Relaxed crystal structures

ScKr2F7 (P4mm), relaxed in r2SCAN:
{"group": "P4mm", "cell": {"a": 4.001, "c": 10.887}, "sites": [["Sc", "1a", 0, 0, 0], ["F", "2c", 0.5, 0, 0.0348], ["F", "1a", 0, 0, 0.8275], ["F", "1a", 0, 0, 0.216], ["Kr", "1a", 0, 0, 0.3929], ["F", "1a", 0, 0, 0.5641], ["Kr", "1b", 0.5, 0.5, 0.689], ["F", "1b", 0.5, 0.5, 0.5096], ["F", "1b", 0.5, 0.5, 0.8596]]}

ScBe4C2N (R3m), relaxed in r2SCANh:
{"group": "R3m", "cell": {"a": 3.084, "c": 23.045}, "sites": [["Sc", "3a", 0, 0, 0.2768], ["Be", "3a", 0, 0, 0.6995], ["Be", "3a", 0, 0, 0.087], ["Be", "3a", 0, 0, 0.4741], ["Be", "3a", 0, 0, 0.8617], ["C", "3a", 0, 0, 0.7791], ["C", "3a", 0, 0, 0.5535], ["N", "3a", 0, 0, 0.0107]]}

ScBe4C2N (R3m), relaxed in r2SCAN:
{"group": "R3m", "cell": {"a": 3.097, "c": 45.922}, "sites": [["Sc", "3a", 0, 0, 0.9081], ["Sc", "3a", 0, 0, 0.6321], ["Be", "3a", 0, 0, 0.3438], ["Be", "3a", 0, 0, 0.0375], ["Be", "3a", 0, 0, 0.7313], ["Be", "3a", 0, 0, 0.4251], ["Be", "3a", 0, 0, 0.1189], ["Be", "3a", 0, 0, 0.8127], ["Be", "3a", 0, 0, 0.5064], ["Be", "3a", 0, 0, 0.2004], ["C", "3a", 0, 0, 0.3837], ["C", "3a", 0, 0, 0.7712], ["C", "3a", 0, 0, 0.1587], ["C", "3a", 0, 0, 0.5461], ["N", "3a", 0, 0, -0.0008], ["N", "3a", 0, 0, 0.2742]]}

ScBe4C2N (P21/m), relaxed in r2SCAN:
{"group": "P2_1/m", "cell": {"a": 5.343, "b": 3.09, "c": 7.891, "beta": 103.07}, "sites": [["Sc", "2e", 0.7548, 0.25, 0.503], ["Be", "2e", 0.9428, 0.25, 0.0808], ["Be", "2e", 0.5556, 0.25, 0.9192], ["Be", "2e", 0.3287, 0.25, 0.2424], ["Be", "2e", 0.1656, 0.25, 0.7551], ["C", "2e", 0.2528, 0.25, 0.0012], ["C", "2e", 0.0237, 0.25, 0.3183], ["N", "2e", 0.4813, 0.25, 0.6894]]}
